Relaxed surfaces of CsCoNi2O6 (P-31m)

Miller indices refer to the conventional cell with roughly a = 4.8 Å, c = 7.1 Å. A slab's termination, or an adsorbate's site, needn't be the most stable one. Unless it was free, the lattice is the bulk crystal's, which may come from another functional.

A (0001) slab (4 Co, 4 Cs, 8 Ni and 24 O atoms), relaxed in r2SCAN+rVV10+U:
40
Lattice="4.8101 0 0 0 8.3313 0 0 0 30.3948" pbc="T T F"
Cs 4.799 0 8.464
O 3.185 0 10.742
O 0.814 1.395 10.739
O 3.219 2.74 10.71
O 0.773 4.166 10.707
O 3.219 5.591 10.71
O 0.814 6.936 10.739
Co 0.002 0 11.73
Ni 2.407 1.393 11.703
Ni 4.807 2.782 11.678
Co 2.402 4.166 11.651
Ni 4.807 5.549 11.678
Ni 2.407 6.938 11.703
O 1.594 2.767 12.642
O 4.032 4.166 12.628
O 1.594 5.564 12.642
O 1.631 0 12.684
O 3.991 1.423 12.671
O 3.991 6.908 12.671
Cs 4.773 0 15.219
Cs 2.442 4.166 15.176
O 3.224 2.742 17.724
O 0.774 4.166 17.71
O 3.224 5.589 17.724
O 3.183 0 17.767
O 0.811 1.399 17.753
O 0.811 6.933 17.753
Co 0.003 0 18.744
Ni 2.408 1.384 18.717
Ni 4.808 2.772 18.692
Co 2.404 4.166 18.664
Ni 4.808 5.559 18.692
Ni 2.408 6.948 18.717
O 1.632 0 19.688
O 3.997 1.425 19.684
O 1.591 2.771 19.656
O 4.031 4.166 19.653
O 1.591 5.561 19.656
O 3.997 6.906 19.684
Cs 2.416 4.166 21.931

A (0001) slab (2 Co, 2 Cs, 4 Ni and 12 O atoms), relaxed in r2SCAN+rVV10+U with the first 7 atoms held:
20
Lattice="4.8101 0 0 -2.4051 4.1657 0 0 0 27.8569" pbc="T T F"
Cs 0 0 12.659
O 3.181 0 15.197
O 0.815 1.411 15.197
O -1.59 2.755 15.197
Co 0 0 16.163
Ni 2.405 1.389 16.163
Ni 0 2.777 16.163
O 3.189 0 8.309
O 0.81 1.404 8.309
O -1.595 2.762 8.309
Co 0 0 9.22
Ni 2.405 1.389 9.25
Ni 0 2.777 9.25
O 1.62 0 10.218
O -0.81 1.403 10.218
O 1.595 2.763 10.218
O 1.627 0 17.151
O -0.814 1.409 17.151
O 1.591 2.756 17.151
Cs 0 0 19.399
